Relaxed structures from a DFT study of these cases:
- butanethiol adsorbed on Si0.5Ge0.5(100), with OH on each dimer's Si and H on its Ge, on alternate sides of the row
- the reaction BuSH → SBu* + H* (by S-H scission, opening one of the surface's Si-Ge bonds; BuSH = butanethiol) on Si0.5Ge0.5(100), with OH on each dimer's Si and H on its Ge, on alternate sides of the row
- the reaction OH* + BuSH → SBu* + H2O (BuSH = butanethiol) on Si0.5Ge0.5(100), with OH on each dimer's Si and H on its Ge, on alternate sides of the row
- the reaction Ge-H* + BuSH → Ge-SBu* + H2 (BuSH = butanethiol) on Si0.5Ge0.5(100), with OH on each dimer's Si and H on its Ge, on alternate sides of the row

They can include metastable forms and reference structures, such as a clean host or a free molecule. Learned potentials proposed many of the starting structures, and made any amorphous part.

A slab (C4Ge28H34O4SSi28), relaxed in r2SCAN+rVV10 with the first 32 atoms held:
99
Lattice="11.0667 0 0 0 11.0667 0 0 0 32.5" pbc="T T F"
H 3.598 0.842 6.015
H 9.121 0.841 6.006
H 4.704 1.916 6.021
H 10.257 1.954 6.036
H 0.807 3.582 6.037
H 6.372 3.599 6.017
H 1.93 4.685 6.029
H 7.483 4.721 6.046
H 9.133 6.326 6.044
H 3.584 6.371 6
H 4.724 7.488 6.036
H 10.237 7.505 6.044
H 0.831 9.102 6.049
H 6.342 9.119 6.042
H 1.928 10.234 6.017
H 7.467 10.225 6.018
Ge 2.767 0 6.959
Ge 8.3 0 6.959
Si 0 2.767 6.959
Ge 5.533 2.767 6.959
Ge 2.767 5.533 6.959
Si 8.3 5.533 6.959
Si 0 8.3 6.959
Si 5.533 8.3 6.959
Si 1.383 1.383 8.343
Ge 6.917 1.383 8.343
Si 4.15 4.15 8.343
Ge 9.683 4.15 8.343
Si 1.383 6.917 8.343
Si 6.917 6.917 8.343
Ge 4.15 9.683 8.343
Ge 9.683 9.683 8.343
Si 2.725 2.809 9.675
Si 0.047 5.517 9.702
Ge 5.537 5.528 9.722
Ge 2.756 8.275 9.741
Si 8.256 8.307 9.688
Si 5.546 11.052 9.715
Ge 0.001 0.04 9.76
Ge 8.333 2.738 9.786
Ge 4.118 1.39 10.992
Ge 9.662 6.905 10.987
Si 1.365 4.133 11.129
Si 6.934 4.155 11.065
Si 1.4 9.697 11.059
Si 9.718 1.395 11.223
Ge 4.164 6.914 11.218
Ge 6.902 9.671 11.166
Ge 5.54 2.772 12.387
Si 8.279 5.543 12.355
Ge 11.058 8.32 12.371
Si 2.771 11.055 12.36
Si 0.036 2.766 12.566
Ge 2.728 5.491 12.612
Si 5.532 8.308 12.632
Ge 8.338 11.064 12.63
Si 1.453 1.295 13.812
Ge 9.644 4.239 13.84
Si 6.984 6.849 13.832
Si 4.084 9.769 13.839
Ge 1.302 6.986 13.938
Si 9.767 9.61 13.905
Ge 6.835 1.422 13.955
Ge 4.218 4.085 13.96
Si 5.008 0.422 15.144
Ge 3.267 2.161 15.137
Ge 7.777 3.337 15.142
Si 6.062 5.103 15.119
Si 10.542 6.045 15.134
Ge 8.798 7.775 15.103
Ge 2.264 8.888 15.129
Si 0.491 10.601 15.061
H 8.366 8.136 16.531
H 2.822 2.502 16.576
H 8.199 3.029 16.597
O 5.735 5.67 16.645
H 2.654 8.552 16.577
O 11.045 11.05 16.585
O 11.006 5.629 16.672
O 5.349 10.962 16.662
H 6.146 0.257 17.106
H 0.604 0.481 17.119
H 5.217 5.1 17.218
H 10.341 5.213 17.228
H 8.898 0.316 17.32
H 7.264 9.323 18.093
H 9.785 9.245 18.243
S 7.989 0.544 18.289
H 8.422 7.217 18.796
C 7.827 9.878 18.846
H 10.934 7.074 18.939
C 9.157 9.207 19.14
C 8.977 7.756 19.574
H 7.206 9.934 19.743
C 10.309 7.066 19.834
H 9.689 9.769 19.914
H 10.169 6.026 20.138
H 8.353 7.718 20.474
H 10.863 7.57 20.63

A slab (C4Ge28H34O4SSi28), relaxed in r2SCAN+rVV10 with the first 32 atoms held:
99
Lattice="11.0667 0 0 0 11.0667 0 0 0 32.5" pbc="T T F"
H 3.598 0.842 6.015
H 9.121 0.841 6.006
H 4.704 1.916 6.021
H 10.257 1.954 6.036
H 0.807 3.582 6.037
H 6.372 3.599 6.017
H 1.93 4.685 6.029
H 7.483 4.721 6.046
H 9.133 6.326 6.044
H 3.584 6.371 6
H 4.724 7.488 6.036
H 10.237 7.505 6.044
H 0.831 9.102 6.049
H 6.342 9.119 6.042
H 1.928 10.234 6.017
H 7.467 10.225 6.018
Ge 2.767 0 6.959
Ge 8.3 0 6.959
Si 0 2.767 6.959
Ge 5.533 2.767 6.959
Ge 2.767 5.533 6.959
Si 8.3 5.533 6.959
Si 0 8.3 6.959
Si 5.533 8.3 6.959
Si 1.383 1.383 8.343
Ge 6.917 1.383 8.343
Si 4.15 4.15 8.343
Ge 9.683 4.15 8.343
Si 1.383 6.917 8.343
Si 6.917 6.917 8.343
Ge 4.15 9.683 8.343
Ge 9.683 9.683 8.343
Si 2.724 2.809 9.675
Si 0.048 5.517 9.702
Ge 5.538 5.528 9.723
Ge 2.755 8.275 9.741
Si 8.256 8.307 9.688
Si 5.546 11.052 9.714
Ge 0 0.042 9.761
Ge 8.333 2.738 9.786
Ge 4.119 1.39 10.99
Ge 9.662 6.903 10.987
Si 1.366 4.133 11.13
Si 6.935 4.154 11.067
Si 1.399 9.698 11.058
Si 9.717 1.397 11.225
Ge 4.165 6.915 11.217
Ge 6.902 9.672 11.165
Ge 5.537 2.77 12.386
Si 8.284 5.538 12.359
Ge 11.055 8.321 12.371
Si 2.773 11.054 12.357
Ge 8.333 0.001 12.63
Si 0.037 2.769 12.568
Ge 2.729 5.492 12.613
Si 5.534 8.308 12.629
Si 1.457 1.296 13.807
Si 6.977 6.838 13.828
Si 4.084 9.768 13.836
Ge 9.646 4.236 13.855
Ge 1.294 6.982 13.939
Si 9.766 9.616 13.905
Ge 6.833 1.428 13.958
Ge 4.213 4.078 13.961
Si 5.012 0.415 15.147
Ge 3.267 2.156 15.143
Si 6.047 5.087 15.122
Si 10.516 6.063 15.147
Ge 8.786 7.784 15.098
Ge 2.262 8.887 15.123
Si 0.494 10.603 15.057
Ge 7.779 3.336 15.155
H 8.357 8.133 16.534
H 2.809 2.502 16.577
H 8.19 3.018 16.606
O 5.567 5.525 16.648
H 2.644 8.558 16.576
O 11.053 11.058 16.581
O 5.357 10.932 16.656
O 10.781 5.729 16.751
H 0.438 5.133 16.962
H 6.145 0.234 17.112
H 0.626 0.458 17.127
H 6.2 6.021 17.174
H 8.897 0.359 17.3
H 7.383 9.302 18.162
H 9.91 9.368 18.21
S 7.993 0.562 18.279
H 8.756 7.261 18.847
C 7.945 9.903 18.88
H 0.187 7.334 18.973
C 9.322 9.315 19.132
C 9.258 7.868 19.609
H 7.359 9.948 19.8
C 10.643 7.295 19.877
H 9.849 9.93 19.869
H 10.588 6.254 20.196
H 8.644 7.805 20.514
H 0.089 7.861 20.658

A slab (C4Ge28H34O4SSi28), relaxed in r2SCAN+rVV10 with the first 32 atoms held:
99
Lattice="11.0667 0 0 0 11.0667 0 0 0 32.5" pbc="T T F"
H 3.598 0.842 6.015
H 9.121 0.841 6.006
H 4.704 1.916 6.021
H 10.257 1.954 6.036
H 0.807 3.582 6.037
H 6.372 3.599 6.017
H 1.93 4.685 6.029
H 7.483 4.721 6.046
H 9.133 6.326 6.044
H 3.584 6.371 6
H 4.724 7.488 6.036
H 10.237 7.505 6.044
H 0.831 9.102 6.049
H 6.342 9.119 6.042
H 1.928 10.234 6.017
H 7.467 10.225 6.018
Ge 2.767 0 6.959
Ge 8.3 0 6.959
Si 0 2.767 6.959
Ge 5.533 2.767 6.959
Ge 2.767 5.533 6.959
Si 8.3 5.533 6.959
Si 0 8.3 6.959
Si 5.533 8.3 6.959
Si 1.383 1.383 8.343
Ge 6.917 1.383 8.343
Si 4.15 4.15 8.343
Ge 9.683 4.15 8.343
Si 1.383 6.917 8.343
Si 6.917 6.917 8.343
Ge 4.15 9.683 8.343
Ge 9.683 9.683 8.343
Si 2.724 2.809 9.675
Si 0.047 5.518 9.702
Ge 5.537 5.528 9.722
Ge 2.756 8.274 9.741
Si 8.255 8.307 9.689
Si 5.547 11.051 9.714
Ge 0.001 0.04 9.761
Ge 8.333 2.738 9.786
Ge 4.12 1.39 10.989
Ge 9.662 6.905 10.989
Si 1.367 4.137 11.129
Si 6.933 4.154 11.066
Si 1.4 9.695 11.058
Si 9.717 1.396 11.223
Ge 4.164 6.913 11.218
Ge 6.901 9.671 11.166
Ge 5.537 2.771 12.387
Si 8.279 5.54 12.357
Ge 11.058 8.32 12.374
Si 2.775 11.053 12.354
Ge 8.335 0 12.629
Si 0.037 2.77 12.563
Ge 2.728 5.493 12.617
Si 5.532 8.306 12.632
Si 1.46 1.301 13.799
Ge 9.638 4.231 13.845
Si 6.984 6.847 13.833
Si 4.082 9.768 13.838
Ge 1.291 6.98 13.946
Si 9.767 9.616 13.902
Ge 6.832 1.422 13.956
Ge 4.221 4.087 13.962
Si 0.49 10.618 15.049
Si 5.009 0.417 15.146
Ge 3.269 2.16 15.135
Si 6.068 5.098 15.123
Si 10.521 6.029 15.144
Ge 8.8 7.781 15.099
Ge 2.254 8.894 15.123
Ge 7.778 3.328 15.152
H 8.358 8.152 16.521
O 11.056 0.035 16.568
H 2.814 2.497 16.573
H 8.193 3.011 16.602
O 5.737 5.668 16.647
H 2.642 8.565 16.576
O 10.829 5.463 16.671
O 5.342 10.945 16.662
H 0.571 0.646 17.03
H 6.132 0.23 17.123
H 8.864 0.415 17.332
H 5.36 5.041 17.269
H 0.001 6.105 17.347
H 7.44 9.269 18.135
H 9.967 9.489 18.119
S 7.97 0.546 18.332
H 8.915 7.279 18.621
H 0.392 7.593 18.645
C 7.996 9.864 18.863
C 9.406 9.33 19.045
C 9.439 7.846 19.398
C 10.869 7.339 19.535
H 10.907 6.258 19.686
H 7.436 9.846 19.8
H 9.921 9.913 19.816
H 8.892 7.667 20.33
H 0.313 7.81 20.377

A slab (C4Ge28H34O4SSi28), relaxed in r2SCAN+rVV10 with the first 32 atoms held:
99
Lattice="11.0667 0 0 0 11.0667 0 0 0 32.5" pbc="T T F"
H 3.598 0.842 6.015
H 9.121 0.841 6.006
H 4.704 1.916 6.021
H 10.257 1.954 6.036
H 0.807 3.582 6.037
H 6.372 3.599 6.017
H 1.93 4.685 6.029
H 7.483 4.721 6.046
H 9.133 6.326 6.044
H 3.584 6.371 6
H 4.724 7.488 6.036
H 10.237 7.505 6.044
H 0.831 9.102 6.049
H 6.342 9.119 6.042
H 1.928 10.234 6.017
H 7.467 10.225 6.018
Ge 2.767 0 6.959
Ge 8.3 0 6.959
Si 0 2.767 6.959
Ge 5.533 2.767 6.959
Ge 2.767 5.533 6.959
Si 8.3 5.533 6.959
Si 0 8.3 6.959
Si 5.533 8.3 6.959
Si 1.383 1.383 8.343
Ge 6.917 1.383 8.343
Si 4.15 4.15 8.343
Ge 9.683 4.15 8.343
Si 1.383 6.917 8.343
Si 6.917 6.917 8.343
Ge 4.15 9.683 8.343
Ge 9.683 9.683 8.343
Si 2.724 2.808 9.674
Si 0.047 5.516 9.704
Ge 5.536 5.531 9.721
Ge 2.757 8.275 9.741
Si 8.257 8.304 9.688
Si 5.545 11.05 9.716
Ge 0.002 0.04 9.759
Ge 8.333 2.74 9.786
Ge 4.116 1.39 10.992
Ge 9.66 6.903 10.992
Si 1.369 4.132 11.131
Si 6.935 4.161 11.063
Si 1.4 9.696 11.058
Si 9.717 1.395 11.22
Ge 4.164 6.915 11.219
Ge 6.902 9.666 11.164
Ge 5.532 2.785 12.378
Si 8.271 5.547 12.366
Ge 11.058 8.321 12.371
Si 2.767 11.057 12.363
Si 0.037 2.764 12.563
Ge 2.735 5.488 12.615
Si 5.538 8.301 12.638
Ge 8.34 11.056 12.621
Si 1.452 1.3 13.818
Ge 9.644 4.233 13.836
Si 4.081 9.761 13.838
Ge 6.834 1.423 13.925
Si 6.975 6.84 13.861
Ge 1.299 6.98 13.934
Si 9.776 9.617 13.905
Ge 4.231 4.097 13.971
Si 4.985 0.454 15.097
Ge 3.253 2.189 15.137
Ge 7.79 3.31 15.137
Si 10.541 6.035 15.135
Ge 8.809 7.779 15.098
Ge 2.25 8.886 15.121
Si 0.497 10.617 15.076
Si 6.085 5.066 15.167
H 8.405 8.161 16.533
O 0.143 0.118 16.597
H 2.838 2.504 16.584
H 8.209 2.97 16.584
H 2.628 8.551 16.575
O 5.349 10.963 16.628
O 10.977 5.608 16.676
O 5.843 5.371 16.762
H 10.488 4.884 17.077
H 5.376 6.181 17.058
H 10.889 10.545 17.239
H 5.537 0.558 17.299
H 5.104 8.94 17.395
H 7.239 9.769 18.015
H 7.231 7.27 18.26
S 4.923 7.962 18.305
H 9.259 0.088 18.579
H 9.3 8.612 18.8
C 6.647 7.921 18.913
C 7.275 9.3 19.004
C 8.723 9.252 19.478
C 9.344 10.642 19.541
H 6.68 9.931 19.673
H 10.4 10.604 19.816
H 6.593 7.446 19.895
H 8.835 0.199 20.279
H 8.775 8.777 20.463

A slab (C4Ge28H34O4SSi28), relaxed in r2SCAN+rVV10 with the first 32 atoms held:
99
Lattice="11.0667 0 0 0 11.0667 0 0 0 32.5" pbc="T T F"
H 3.598 0.842 6.015
H 9.121 0.841 6.006
H 4.704 1.916 6.021
H 10.257 1.954 6.036
H 0.807 3.582 6.037
H 6.372 3.599 6.017
H 1.93 4.685 6.029
H 7.483 4.721 6.046
H 9.133 6.326 6.044
H 3.584 6.371 6
H 4.724 7.488 6.036
H 10.237 7.505 6.044
H 0.831 9.102 6.049
H 6.342 9.119 6.042
H 1.928 10.234 6.017
H 7.467 10.225 6.018
Ge 2.767 0 6.959
Ge 8.3 0 6.959
Si 0 2.767 6.959
Ge 5.533 2.767 6.959
Ge 2.767 5.533 6.959
Si 8.3 5.533 6.959
Si 0 8.3 6.959
Si 5.533 8.3 6.959
Si 1.383 1.383 8.343
Ge 6.917 1.383 8.343
Si 4.15 4.15 8.343
Ge 9.683 4.15 8.343
Si 1.383 6.917 8.343
Si 6.917 6.917 8.343
Ge 4.15 9.683 8.343
Ge 9.683 9.683 8.343
Si 2.722 2.811 9.674
Si 0.047 5.518 9.703
Ge 5.536 5.529 9.722
Ge 2.754 8.276 9.742
Si 8.258 8.305 9.688
Si 5.547 11.051 9.713
Ge 0.001 0.04 9.762
Ge 8.333 2.738 9.787
Ge 4.115 1.39 10.985
Ge 9.665 6.905 10.992
Si 1.364 4.133 11.131
Si 6.937 4.159 11.064
Si 1.396 9.693 11.063
Si 9.719 1.396 11.225
Ge 4.162 6.914 11.216
Ge 6.907 9.672 11.162
Ge 5.533 2.775 12.375
Si 8.288 5.537 12.361
Ge 11.055 8.319 12.385
Si 2.771 11.055 12.354
Si 0.034 2.77 12.571
Ge 2.72 5.497 12.615
Si 5.539 8.304 12.622
Ge 8.342 11.062 12.63
Si 1.449 1.29 13.807
Si 6.985 6.845 13.826
Si 4.086 9.761 13.823
Ge 6.835 1.43 13.936
Ge 9.652 4.243 13.862
Si 9.766 9.613 13.922
Ge 4.209 4.083 13.952
Ge 1.287 6.973 13.957
Si 5.004 0.426 15.106
Ge 3.264 2.159 15.128
Ge 7.779 3.33 15.146
Si 6.055 5.083 15.099
Ge 8.781 7.784 15.118
Ge 2.263 8.891 15.11
Si 0.491 10.607 15.079
Si 10.511 6.057 15.183
H 8.339 8.147 16.547
H 2.834 2.475 16.577
H 8.164 2.995 16.6
O 5.564 5.527 16.629
H 2.688 8.576 16.554
O 5.355 10.928 16.63
O 0.025 11.057 16.607
O 10.758 5.704 16.766
H 0.544 5.305 17.041
H 0.614 0.588 17.076
H 5.83 0.46 17.213
H 3.379 5.21 17.229
H 6.208 5.99 17.175
S 2.425 4.941 18.142
H 1.661 7.228 18.14
H 4.164 7.353 18.081
C 2.285 6.636 18.812
H 5.374 9.45 18.848
H 2.874 9.311 18.92
C 3.63 7.303 19.037
C 3.488 8.713 19.602
H 4.239 6.688 19.707
H 1.74 6.521 19.751
C 4.839 9.386 19.798
H 4.727 10.399 20.188
H 5.46 8.825 20.5
H 2.945 8.672 20.553

A slab (C4Ge28H34O4SSi28), relaxed in r2SCAN+rVV10 with the first 32 atoms held:
99
Lattice="11.0667 0 0 0 11.0667 0 0 0 32.5" pbc="T T F"
H 3.598 0.842 6.015
H 9.121 0.841 6.006
H 4.704 1.916 6.021
H 10.257 1.954 6.036
H 0.807 3.582 6.037
H 6.372 3.599 6.017
H 1.93 4.685 6.029
H 7.483 4.721 6.046
H 9.133 6.326 6.044
H 3.584 6.371 6
H 4.724 7.488 6.036
H 10.237 7.505 6.044
H 0.831 9.102 6.049
H 6.342 9.119 6.042
H 1.928 10.234 6.017
H 7.467 10.225 6.018
Ge 2.767 0 6.959
Ge 8.3 0 6.959
Si 0 2.767 6.959
Ge 5.533 2.767 6.959
Ge 2.767 5.533 6.959
Si 8.3 5.533 6.959
Si 0 8.3 6.959
Si 5.533 8.3 6.959
Si 1.383 1.383 8.343
Ge 6.917 1.383 8.343
Si 4.15 4.15 8.343
Ge 9.683 4.15 8.343
Si 1.383 6.917 8.343
Si 6.917 6.917 8.343
Ge 4.15 9.683 8.343
Ge 9.683 9.683 8.343
Si 2.721 2.808 9.674
Si 0.048 5.513 9.702
Ge 5.538 5.53 9.723
Ge 2.754 8.278 9.74
Si 8.258 8.303 9.687
Si 5.545 11.051 9.715
Ge 0.001 0.043 9.763
Ge 8.335 2.74 9.785
Ge 4.109 1.387 10.99
Ge 9.663 6.9 10.988
Si 1.363 4.128 11.133
Si 6.941 4.16 11.065
Si 1.397 9.696 11.061
Si 9.72 1.402 11.226
Ge 4.16 6.915 11.215
Ge 6.907 9.671 11.161
Ge 5.533 2.777 12.368
Si 8.287 5.541 12.37
Ge 11.057 8.314 12.369
Si 2.763 11.055 12.368
Si 0.036 2.768 12.585
Ge 2.721 5.493 12.609
Si 5.538 8.304 12.621
Ge 8.345 11.063 12.621
Si 1.445 1.287 13.838
Si 6.982 6.85 13.836
Si 4.086 9.757 13.83
Ge 6.829 1.421 13.926
Ge 4.222 4.095 13.946
Ge 9.655 4.251 13.879
Ge 1.283 6.969 13.944
Si 9.773 9.611 13.897
Si 4.999 0.43 15.107
Ge 3.278 2.174 15.121
Ge 7.766 3.323 15.129
Si 6.068 5.084 15.124
Ge 8.774 7.811 15.114
Ge 2.27 8.869 15.114
Si 0.492 10.574 15.088
Si 10.501 6.091 15.19
H 8.346 8.191 16.538
H 2.889 2.498 16.576
H 10.963 2.636 16.641
H 8.13 2.981 16.585
H 2.677 8.53 16.56
O 5.341 10.942 16.634
O 11.045 10.935 16.619
O 5.775 5.457 16.714
O 10.752 5.811 16.79
H 5.274 6.259 16.886
H 0.481 0.507 17.142
H 0.16 5.008 17.073
H 5.68 0.515 17.267
H 9.123 1.194 17.815
S 0.439 2.894 17.849
H 9.301 3.712 18.329
H 7.177 10.866 18.633
C 9.226 1.594 18.828
C 9.93 2.939 18.775
H 7.224 2.364 18.872
H 9.848 0.876 19.373
C 7.847 1.69 19.472
C 7.184 0.323 19.592
H 10.212 3.281 19.774
H 6.154 0.401 19.947
H 7.728 10.753 20.292
H 7.926 2.153 20.461

A slab (Ge28H24O4Si28), relaxed in r2SCAN+rVV10 with the first 32 atoms held:
84
Lattice="11.0667 0 0 0 11.0667 0 0 0 32.5" pbc="T T F"
H 3.598 0.842 6.015
H 9.121 0.841 6.006
H 4.704 1.916 6.021
H 10.257 1.954 6.036
H 0.807 3.582 6.037
H 6.372 3.599 6.017
H 1.93 4.685 6.029
H 7.483 4.721 6.046
H 9.133 6.326 6.044
H 3.584 6.371 6
H 4.724 7.488 6.036
H 10.237 7.505 6.044
H 0.831 9.102 6.049
H 6.342 9.119 6.042
H 1.928 10.234 6.017
H 7.467 10.225 6.018
Ge 2.767 0 6.959
Ge 8.3 0 6.959
Si 0 2.767 6.959
Ge 5.533 2.767 6.959
Ge 2.767 5.533 6.959
Si 8.3 5.533 6.959
Si 0 8.3 6.959
Si 5.533 8.3 6.959
Si 1.383 1.383 8.343
Ge 6.917 1.383 8.343
Si 4.15 4.15 8.343
Ge 9.683 4.15 8.343
Si 1.383 6.917 8.343
Si 6.917 6.917 8.343
Ge 4.15 9.683 8.343
Ge 9.683 9.683 8.343
Si 2.723 2.809 9.675
Si 0.046 5.517 9.702
Ge 5.536 5.53 9.721
Ge 2.755 8.276 9.742
Si 8.257 8.305 9.689
Si 5.547 11.05 9.714
Ge 0.002 0.04 9.761
Ge 8.334 2.738 9.787
Ge 4.115 1.387 10.987
Ge 9.663 6.906 10.992
Si 1.362 4.132 11.129
Si 6.938 4.161 11.062
Si 1.4 9.696 11.061
Si 9.719 1.394 11.224
Ge 4.165 6.916 11.218
Ge 6.904 9.669 11.166
Ge 5.536 2.776 12.371
Si 8.28 5.544 12.362
Ge 11.055 8.324 12.377
Si 2.772 11.054 12.362
Si 0.035 2.765 12.57
Ge 2.723 5.493 12.608
Si 5.538 8.305 12.634
Ge 8.344 11.058 12.63
Si 1.45 1.29 13.814
Ge 9.644 4.239 13.85
Si 6.99 6.85 13.842
Si 4.083 9.761 13.839
Ge 6.836 1.429 13.931
Ge 4.215 4.085 13.945
Ge 1.3 6.986 13.939
Si 9.769 9.609 13.92
Si 5.01 0.431 15.113
Ge 3.266 2.165 15.128
Ge 7.766 3.338 15.142
Si 6.046 5.103 15.114
Si 10.543 6.047 15.143
Ge 8.798 7.777 15.127
Ge 2.262 8.886 15.132
Si 0.49 10.602 15.081
H 2.838 2.501 16.573
H 8.168 3.001 16.596
O 5.689 5.657 16.636
H 8.373 8.144 16.556
H 2.664 8.544 16.575
O 5.378 10.967 16.641
O 0.001 11.053 16.603
O 11.018 5.625 16.675
H 6.064 0.38 17.112
H 0.644 0.466 17.132
H 5.033 5.168 17.138
H 10.345 5.238 17.242

A slab (Ge28H24O4Si28), relaxed in r2SCAN+rVV10 with the first 32 atoms held:
84
Lattice="11.0667 0 0 0 11.0667 0 0 0 32.5" pbc="T T F"
H 3.598 0.842 6.015
H 9.121 0.841 6.006
H 4.704 1.916 6.021
H 10.257 1.954 6.036
H 0.807 3.582 6.037
H 6.372 3.599 6.017
H 1.93 4.685 6.029
H 7.483 4.721 6.046
H 9.133 6.326 6.044
H 3.584 6.371 6
H 4.724 7.488 6.036
H 10.237 7.505 6.044
H 0.831 9.102 6.049
H 6.342 9.119 6.042
H 1.928 10.234 6.017
H 7.467 10.225 6.018
Ge 2.767 0 6.959
Ge 8.3 0 6.959
Si 0 2.767 6.959
Ge 5.533 2.767 6.959
Ge 2.767 5.533 6.959
Si 8.3 5.533 6.959
Si 0 8.3 6.959
Si 5.533 8.3 6.959
Si 1.383 1.383 8.343
Ge 6.917 1.383 8.343
Si 4.15 4.15 8.343
Ge 9.683 4.15 8.343
Si 1.383 6.917 8.343
Si 6.917 6.917 8.343
Ge 4.15 9.683 8.343
Ge 9.683 9.683 8.343
Si 2.723 2.809 9.674
Si 0.047 5.517 9.703
Ge 5.536 5.53 9.721
Ge 2.755 8.275 9.741
Si 8.257 8.306 9.688
Si 5.547 11.05 9.714
Ge 0.001 0.041 9.761
Ge 8.334 2.739 9.786
Ge 4.117 1.388 10.987
Ge 9.662 6.905 10.99
Si 1.364 4.131 11.13
Si 6.936 4.16 11.063
Si 1.399 9.697 11.059
Si 9.718 1.396 11.224
Ge 4.164 6.915 11.217
Ge 6.905 9.67 11.165
Ge 5.535 2.776 12.376
Si 8.279 5.544 12.361
Ge 11.054 8.324 12.374
Si 2.772 11.054 12.358
Si 0.035 2.766 12.569
Ge 2.728 5.49 12.61
Si 5.537 8.305 12.63
Ge 8.34 11.062 12.631
Si 1.45 1.288 13.811
Ge 9.643 4.24 13.849
Si 6.978 6.841 13.841
Si 4.092 9.771 13.835
Ge 6.833 1.43 13.941
Ge 1.3 6.985 13.934
Si 9.767 9.61 13.916
Ge 4.219 4.085 13.957
Si 4.991 0.459 15.129
Ge 3.249 2.175 15.137
Si 6.07 5.072 15.133
Si 10.543 6.049 15.142
Ge 8.792 7.775 15.114
Ge 2.265 8.889 15.117
Si 0.489 10.602 15.078
Ge 7.784 3.325 15.152
H 8.369 8.146 16.547
H 2.818 2.505 16.578
H 8.187 2.999 16.602
H 2.666 8.544 16.564
O 0.008 11.045 16.603
O 5.301 0.077 16.713
O 5.778 5.451 16.721
O 11.018 5.637 16.674
H 5.02 6.01 16.91
H 6.094 10.633 16.895
H 0.638 0.489 17.12
H 10.358 5.222 17.237

A slab (C4Ge28H34O4SSi28), relaxed in r2SCAN+rVV10 with the first 32 atoms held:
99
Lattice="11.0667 0 0 0 11.0667 0 0 0 32.5" pbc="T T F"
H 3.598 0.842 6.015
H 9.121 0.841 6.006
H 4.704 1.916 6.021
H 10.257 1.954 6.036
H 0.807 3.582 6.037
H 6.372 3.599 6.017
H 1.93 4.685 6.029
H 7.483 4.721 6.046
H 9.133 6.326 6.044
H 3.584 6.371 6
H 4.724 7.488 6.036
H 10.237 7.505 6.044
H 0.831 9.102 6.049
H 6.342 9.119 6.042
H 1.928 10.234 6.017
H 7.467 10.225 6.018
Ge 2.767 0 6.959
Ge 8.3 0 6.959
Si 0 2.767 6.959
Ge 5.533 2.767 6.959
Ge 2.767 5.533 6.959
Si 8.3 5.533 6.959
Si 0 8.3 6.959
Si 5.533 8.3 6.959
Si 1.383 1.383 8.343
Ge 6.917 1.383 8.343
Si 4.15 4.15 8.343
Ge 9.683 4.15 8.343
Si 1.383 6.917 8.343
Si 6.917 6.917 8.343
Ge 4.15 9.683 8.343
Ge 9.683 9.683 8.343
Si 2.724 2.809 9.673
Si 0.051 5.514 9.707
Ge 5.551 5.524 9.722
Ge 2.733 8.282 9.743
Si 8.255 8.306 9.69
Si 5.55 11.047 9.716
Ge 0.008 0.023 9.753
Ge 8.324 2.766 9.786
Ge 4.119 1.39 10.983
Ge 9.66 6.902 10.993
Si 1.371 4.13 11.134
Si 6.959 4.194 11.112
Si 1.368 9.675 11.1
Si 9.722 1.4 11.165
Ge 4.15 6.906 11.176
Ge 6.907 9.666 11.172
Si 2.774 11.044 12.35
Ge 5.54 2.783 12.373
Si 8.329 5.581 12.44
Ge 11 8.294 12.441
Si 0.036 2.727 12.528
Ge 8.36 0.04 12.583
Ge 2.744 5.498 12.603
Si 5.508 8.272 12.591
Si 1.464 1.287 13.798
Ge 9.669 4.162 13.846
Si 4.098 9.754 13.81
Ge 6.838 1.426 13.92
Si 6.948 6.871 13.869
Ge 1.309 6.976 13.948
Si 9.749 9.684 13.926
Ge 4.232 4.09 13.957
Si 5 0.439 15.095
Ge 3.281 2.158 15.111
Si 6.071 5.087 15.148
Ge 2.284 8.888 15.113
Si 0.517 10.612 15.081
Ge 7.778 3.305 15.155
Si 0.074 5.406 15.241
Ge 8.038 8.567 15.166
H 6.951 9.673 15.191
O 1.32 4.484 15.838
H 1.073 3.848 16.518
H 2.892 2.404 16.586
H 8.183 2.949 16.597
H 8.306 8.282 16.639
H 2.692 8.572 16.564
O 0.072 11.05 16.627
O 5.264 0.097 16.699
O 5.711 5.639 16.669
S 9.879 6.005 16.84
H 5.916 10.475 16.869
H 10.744 8.249 17.005
H 0.789 0.29 17.191
H 5.298 5.01 17.267
C 10.828 7.362 17.639
H 0.812 7.074 17.693
H 9.187 7.815 18.949
C 10.267 7.649 19.021
H 10.747 9.737 19.003
C 10.929 8.872 19.649
H 10.405 6.772 19.662
H 0.948 8.724 19.671
H 9.334 9.313 21.047
C 10.415 9.153 21.054
H 10.88 10.043 21.48
H 10.622 8.315 21.723
